Relaxed structures: P21/c BaO2H2(011) on R-3m CuRhO2(10-14)

1 cell of BaO2H2(011) on 4 of CuRhO2(10-14), with [100] along [20-2-1]; the film is strained by +4.4% and −2.5% in the plane and −0.3% along its normal. The learned potential PET-MAD placed the film on the substrate, for up to three pairs of terminations. DFT then relaxed up to 6 Å on each side of the interface, with the rest of the substrate held and the rest of the film rigid, and the same atoms of each slab alone.

The interface (32 Ba, 40 Cu, 64 H, 144 O and 40 Rh atoms), relaxed in r2SCAN+rVV10:
320
Lattice="0 6.7063 0 -12.2877 0 0 0 0 61.44" pbc="T T F"
O -9.219 3.309 6.766
O -6.147 3.309 6.766
O -3.075 3.309 6.766
O -0.003 3.309 6.766
Rh -10.756 3.411 7.858
Rh -7.684 3.411 7.858
Rh -4.612 3.411 7.858
Rh -1.54 3.411 7.858
Cu -10.754 1.103 8.451
Cu -7.682 1.103 8.451
Cu -4.61 1.103 8.451
Cu -1.538 1.103 8.451
O -10.753 6.052 8.884
O -7.681 6.052 8.884
O -4.609 6.052 8.884
O -1.537 6.052 8.884
O -9.219 3.777 9.194
O -6.147 3.777 9.194
O -3.075 3.777 9.194
O -0.003 3.777 9.194
Rh -9.217 5.554 10.064
Rh -6.145 5.554 10.064
Rh -3.073 5.554 10.064
Rh -0.001 5.554 10.064
Cu -9.22 2.244 10.2
Cu -6.148 2.244 10.2
Cu -3.076 2.244 10.2
Cu -0.004 2.244 10.2
O -9.216 0.627 11.091
O -6.144 0.627 11.091
O -3.072 0.627 11.091
O 0 0.627 11.091
O -10.752 5.114 11.386
O -7.68 5.114 11.386
O -4.608 5.114 11.386
O -1.536 5.114 11.386
Rh -10.752 0.21 12.351
Rh -7.68 0.21 12.351
Rh -4.608 0.21 12.351
Rh -1.536 0.21 12.351
Cu -10.752 3.563 12.351
Cu -7.68 3.563 12.351
Cu -4.608 3.563 12.351
Cu -1.536 3.563 12.351
O -10.752 2.011 13.318
O -7.68 2.011 13.318
O -4.608 2.011 13.318
O -1.536 2.011 13.318
O -9.216 6.521 13.642
O -6.144 6.521 13.642
O -3.072 6.521 13.642
O 0 6.521 13.642
Rh -9.216 1.617 14.608
Rh -6.144 1.617 14.608
Rh -3.072 1.617 14.608
Rh 0 1.617 14.608
Cu -9.216 4.97 14.608
Cu -6.144 4.97 14.608
Cu -3.072 4.97 14.608
Cu 0 4.97 14.608
O -9.216 3.418 15.576
O -6.144 3.418 15.576
O -3.072 3.418 15.576
O 0 3.418 15.576
O -10.752 1.222 15.899
O -7.68 1.222 15.899
O -4.608 1.222 15.899
O -1.536 1.222 15.899
Rh -10.752 3.024 16.866
Rh -7.68 3.024 16.866
Rh -4.608 3.024 16.866
Rh -1.536 3.024 16.866
Cu -10.752 6.377 16.866
Cu -7.68 6.377 16.866
Cu -4.608 6.377 16.866
Cu -1.536 6.377 16.866
O -10.752 4.825 17.833
O -7.68 4.825 17.833
O -4.608 4.825 17.833
O -1.536 4.825 17.833
O -9.216 2.629 18.157
O -6.144 2.629 18.157
O -3.072 2.629 18.157
O 0 2.629 18.157
Cu -9.216 1.078 19.124
Cu -6.144 1.078 19.124
Cu -3.072 1.078 19.124
Cu 0 1.078 19.124
Rh -9.216 4.431 19.124
Rh -6.144 4.431 19.124
Rh -3.072 4.431 19.124
Rh 0 4.431 19.124
O -9.216 6.233 20.091
O -6.144 6.233 20.091
O -3.072 6.233 20.091
O 0 6.233 20.091
O -10.752 4.036 20.415
O -7.68 4.036 20.415
O -4.608 4.036 20.415
O -1.536 4.036 20.415
Cu -10.752 2.485 21.382
Cu -7.68 2.485 21.382
Cu -4.608 2.485 21.382
Cu -1.536 2.485 21.382
Rh -10.752 5.838 21.382
Rh -7.68 5.838 21.382
Rh -4.608 5.838 21.382
Rh -1.536 5.838 21.382
O -10.752 0.933 22.349
O -7.68 0.933 22.349
O -4.608 0.933 22.349
O -1.536 0.933 22.349
O -9.216 5.444 22.673
O -6.144 5.444 22.673
O -3.072 5.444 22.673
O 0 5.444 22.673
Rh -3.073 0.538 23.634
Rh -0.004 0.538 23.631
Rh -9.218 0.556 23.637
Rh -6.144 0.556 23.64
Cu -9.233 3.899 23.632
Cu -6.129 3.902 23.64
Cu -3.056 3.891 23.649
Cu -0.025 3.891 23.644
O -3.06 2.333 24.608
O -0.029 2.332 24.598
O -9.243 2.364 24.6
O -6.129 2.364 24.607
O -4.614 0.149 24.91
O -1.542 0.097 24.9
O -10.748 0.155 24.903
O -7.682 0.183 24.929
Cu -1.538 5.191 25.803
Cu -10.759 5.287 25.808
Cu -4.622 5.281 25.831
Rh -10.802 1.941 25.903
Rh -4.576 1.94 25.915
Rh -1.54 1.862 25.929
Rh -7.691 2.004 25.885
Cu -7.676 5.346 25.908
O -1.524 3.636 26.796
O -10.789 3.767 26.78
O -4.624 3.752 26.811
O -7.686 3.783 26.857
O -3.058 1.338 27.122
O -0.02 1.326 27.101
O -9.243 1.619 27.164
O -6.152 1.644 27.167
Cu -3.056 6.269 27.639
Cu -0.037 6.268 27.631
Cu -6.253 0.031 27.935
Cu -9.099 6.697 27.944
Rh -9.241 3.442 28.146
Rh -3.065 3.894 28.141
Rh -6.15 3.431 28.177
Rh -0.051 3.908 28.182
O -6.147 5.293 29.031
O -10.902 3.169 29.123
O -9.102 5.26 29.063
O -4.492 3.316 29.304
H -5.2 5.263 29.258
O -7.706 2.924 29.36
O -1.554 3.956 29.407
H -8.254 5.142 29.525
H -2.971 1.381 29.896
O -3.15 0.954 30.745
H -11.9 3.647 30.79
Ba -9.629 1.716 30.948
H -6.2 4.66 30.892
Ba -5.613 1.799 31.419
Ba -3.187 5.102 31.364
O -11.769 3.394 31.712
O -5.863 4.469 31.778
H -7.37 6.079 32.044
H -7.667 3.83 32.099
H -0.532 4.888 32.233
O -7.773 0.206 32.331
O -8.45 3.36 32.434
Ba -1.189 1.623 32.652
O -0.923 5.68 32.657
O -10.667 1.037 33.309
Ba -10.393 5.038 33.306
O -4.302 0.015 33.383
O -3.092 3.406 33.516
H -11.055 1.857 33.68
H -3.916 2.939 33.747
H -3.606 0.352 33.98
H -5.243 1.393 33.974
O -5.667 2.253 34.205
Ba -5.918 4.887 34.386
Ba -8.347 1.788 34.598
O -11.97 3.194 34.638
H -11.458 0.243 34.925
H -2.548 1.921 34.974
Ba -1.688 5.034 35.15
O -2.351 1.015 35.261
H -11.444 2.76 35.331
O -8.595 4.398 35.279
H -8.296 5.277 35.591
O -11.586 6.338 35.672
O -7.285 6.664 36.182
H -10.45 1.052 36.359
H -7.385 3.539 36.576
O -4.203 5.274 36.574
Ba -4.843 1.25 36.69
O -10.256 1.948 36.686
H -3.909 4.392 36.875
H -7.341 6.112 36.982
O -6.859 3.15 37.303
Ba -10.44 4.556 37.311
Ba -0.663 1.389 37.412
O -0.8 4.096 37.613
H -1.291 4.904 37.895
H -2.946 6.014 37.903
H -2.561 3.367 38.02
O -3.393 2.878 38.088
H -7.765 4.5 38.178
O -8.154 5.294 38.61
O -2.321 6.238 38.614
Ba -8.406 1.304 38.656
Ba -5.309 4.649 39.148
O -5.562 0.656 39.191
O -11.392 6.411 39.193
H -5.952 1.448 39.627
O -10.318 3.068 39.72
H -11.154 2.584 39.787
H -0.145 1.044 39.909
H -10.765 6.644 39.9
O -0.627 1.858 40.188
Ba -0.77 4.561 40.392
Ba -3.276 1.396 40.495
O -6.85 2.803 40.501
H -6.376 6.546 40.821
H -9.811 1.557 40.924
O -3.46 4.003 41.12
Ba -8.869 4.706 41.115
O -9.512 0.679 41.23
H -6.325 2.418 41.23
H -3.268 4.902 41.442
O -6.427 5.996 41.623
O -2.183 6.329 42.122
H -5.348 0.717 42.299
H -2.282 3.203 42.516
O -11.388 4.938 42.514
Ba -12.029 0.914 42.63
O -5.154 1.613 42.626
H -11.094 4.056 42.815
H -2.239 5.776 42.922
O -1.757 2.814 43.243
Ba -5.338 4.22 43.251
Ba -7.848 1.053 43.352
O -7.986 3.761 43.553
H -8.477 4.569 43.835
H -10.132 5.678 43.843
O -10.579 2.542 44.028
H -9.747 3.032 43.96
H -2.663 4.165 44.118
O -3.052 4.959 44.55
Ba -3.304 0.968 44.596
O -9.507 5.903 44.554
O -0.46 0.321 45.131
Ba -0.207 4.314 45.088
O -6.29 6.076 45.133
H -0.85 1.112 45.567
H -6.052 2.249 45.727
O -5.216 2.733 45.66
H -7.33 0.709 45.849
H -5.663 6.309 45.84
O -7.812 1.522 46.128
Ba -7.955 4.225 46.332
Ba -10.462 1.06 46.435
O -1.748 2.467 46.441
H -1.274 6.21 46.761
H -4.709 1.222 46.864
O -10.645 3.668 47.06
Ba -3.768 4.37 47.055
O -4.41 0.343 47.17
H -1.223 2.083 47.17
H -10.454 4.566 47.382
O -1.325 5.661 47.563
O -9.369 5.993 48.062
H -0.284 0.36 48.259
H -9.419 2.818 48.509
O -6.277 4.622 48.456
Ba -6.937 0.558 48.598
O 0 1.248 48.552
H -6.093 3.697 48.689
H -9.465 5.403 48.827
O -8.9 2.45 49.243
Ba -0.263 3.858 49.15
Ba -2.673 0.692 49.431
O -2.959 3.398 49.464
H -3.415 4.227 49.71
H -5.072 5.316 49.769
H -4.69 2.663 49.868
O -5.527 2.198 50.048
H -9.806 3.765 50.076
O -10.203 4.555 50.508
O -4.462 5.618 50.468
Ba -10.567 0.603 50.579
O -1.075 5.647 50.951
Ba -7.337 3.98 51.05
O -7.665 6.622 51.201
H -8.066 0.702 51.607
O -0.244 2.478 51.583
H -0.696 6.129 51.7
H -1.051 1.954 51.755
O -2.819 1.451 52.061
Ba -3.013 4.077 52.199
Ba -5.352 0.748 52.399
O -8.999 2.313 52.436
H -2.639 0.738 52.691
Ba -11.021 3.984 52.835
O -5.585 3.32 52.958
O -11.327 6.431 53.026
H -8.792 1.804 53.227
H -11.658 0.503 53.478
H -5.547 3.856 53.757
O -3.807 5.893 53.844
H -3.568 6.119 54.747

The strained slab of P21/c BaO2H2(011) alone (32 Ba, 64 H and 64 O atoms), relaxed in r2SCAN+rVV10:
160
Lattice="0 6.7063 0 -12.2877 0 0 0 0 40.32" pbc="T T F"
H -5.145 6.238 7.281
O -4.93 6.44 8.195
H -3.139 1.803 8.297
H -9.285 5.111 8.664
H -12.004 3.924 8.862
O -9.748 5.903 8.95
O -3.118 2.325 9.106
Ba -9.934 1.646 9.236
H -6.039 4.922 9.334
O -11.958 3.362 9.644
Ba -3.342 4.91 9.656
Ba -5.668 1.582 9.86
O -5.879 4.223 9.986
H -7.634 3.723 10.287
H -7.984 6.208 10.317
H -0.641 4.957 10.426
O -8.458 3.225 10.457
O -1.043 5.738 10.845
Ba -1.324 1.699 11.011
O -7.674 0.041 11.059
Ba -10.435 5.058 11.457
O -4.246 0.037 11.576
O -10.784 1.105 11.553
H -11.167 1.904 11.981
O -3.182 3.463 11.995
H -4.021 2.998 12.162
H -3.624 0.351 12.261
H -5.285 1.437 12.343
O -5.746 2.267 12.572
Ba -6.04 4.971 12.607
O -12.08 3.221 12.819
Ba -8.434 1.813 12.89
H -11.512 0.26 13.184
H -2.644 1.968 13.322
Ba -1.769 5.114 13.443
O -8.692 4.415 13.496
O -2.442 1.05 13.572
H -11.566 2.841 13.552
H -8.408 5.3 13.803
O -11.647 6.378 13.945
O -7.373 0.003 14.477
H -10.538 1.097 14.654
H -7.473 3.584 14.871
O -4.291 5.319 14.869
Ba -4.931 1.295 14.985
O -10.344 1.993 14.981
H -3.997 4.437 15.17
H -7.429 6.157 15.277
O -6.947 3.195 15.598
Ba -10.528 4.601 15.606
Ba -0.751 1.434 15.707
O -0.888 4.141 15.908
H -1.379 4.949 16.19
H -3.035 6.059 16.198
H -2.649 3.412 16.316
O -3.481 2.923 16.383
H -7.853 4.545 16.473
O -8.242 5.339 16.905
O -2.41 6.283 16.91
Ba -8.494 1.349 16.951
Ba -5.397 4.694 17.443
O -5.65 0.701 17.486
O -11.48 6.456 17.488
H -6.04 1.492 17.922
O -10.406 3.113 18.016
H -11.242 2.63 18.082
H -0.233 1.089 18.204
H -10.853 6.689 18.195
O -0.715 1.903 18.483
Ba -0.858 4.606 18.687
Ba -3.364 1.441 18.79
O -6.938 2.848 18.796
H -6.464 6.591 19.116
H -9.899 1.602 19.219
O -3.548 4.048 19.415
Ba -8.958 4.751 19.41
O -9.6 0.724 19.526
H -6.413 2.463 19.526
H -3.356 4.947 19.738
O -6.515 6.041 19.918
O -2.271 6.374 20.417
H -5.436 0.762 20.594
H -2.371 3.248 20.811
O -11.476 4.983 20.809
Ba -12.117 0.959 20.925
O -5.242 1.658 20.921
H -11.182 4.101 21.11
H -2.327 5.821 21.217
O -1.845 2.859 21.538
Ba -5.426 4.265 21.546
Ba -7.936 1.098 21.647
O -8.074 3.806 21.848
H -8.565 4.614 22.13
H -10.22 5.723 22.138
O -10.667 2.587 22.323
H -9.835 3.077 22.256
H -2.751 4.21 22.413
O -3.14 5.004 22.845
O -9.595 5.948 22.85
Ba -3.392 1.013 22.891
O -0.548 0.365 23.426
Ba -0.295 4.359 23.383
O -6.378 6.121 23.428
H -0.938 1.157 23.862
H -6.14 2.294 24.022
O -5.304 2.778 23.956
H -7.418 0.754 24.144
H -5.752 6.354 24.135
O -7.901 1.567 24.423
Ba -8.043 4.27 24.627
Ba -10.55 1.105 24.73
O -1.836 2.513 24.736
H -1.362 6.255 25.056
H -4.797 1.267 25.159
O -10.733 3.713 25.355
Ba -3.856 4.415 25.35
O -4.498 0.388 25.465
H -1.311 2.128 25.466
H -10.542 4.611 25.678
O -1.413 5.706 25.858
O -9.457 6.038 26.357
H -0.372 0.405 26.555
O -0.089 1.294 26.847
H -9.508 2.863 26.804
O -6.365 4.667 26.751
Ba -7.025 0.603 26.893
H -6.181 3.742 26.985
H -9.553 5.448 27.122
Ba -0.351 3.903 27.446
O -8.989 2.495 27.538
Ba -2.761 0.737 27.726
O -3.047 3.443 27.759
H -3.503 4.272 28.006
H -5.16 5.361 28.064
H -4.778 2.708 28.163
O -5.615 2.243 28.343
H -9.894 3.81 28.371
O -10.291 4.6 28.803
O -4.55 5.663 28.763
Ba -10.655 0.648 28.874
O -1.164 5.692 29.246
Ba -7.425 4.025 29.345
O -7.753 6.667 29.496
H -8.154 0.747 29.902
O -0.332 2.523 29.878
H -0.784 6.174 29.996
H -1.139 1.999 30.051
O -2.907 1.496 30.356
Ba -3.101 4.122 30.494
Ba -5.44 0.793 30.694
O -9.087 2.358 30.731
H -2.727 0.783 30.987
Ba -11.109 4.029 31.13
O -5.673 3.365 31.253
O -11.415 6.476 31.321
H -8.88 1.849 31.522
H -11.746 0.548 31.774
H -5.635 3.901 32.052
O -3.896 5.938 32.139
H -3.656 6.164 33.042
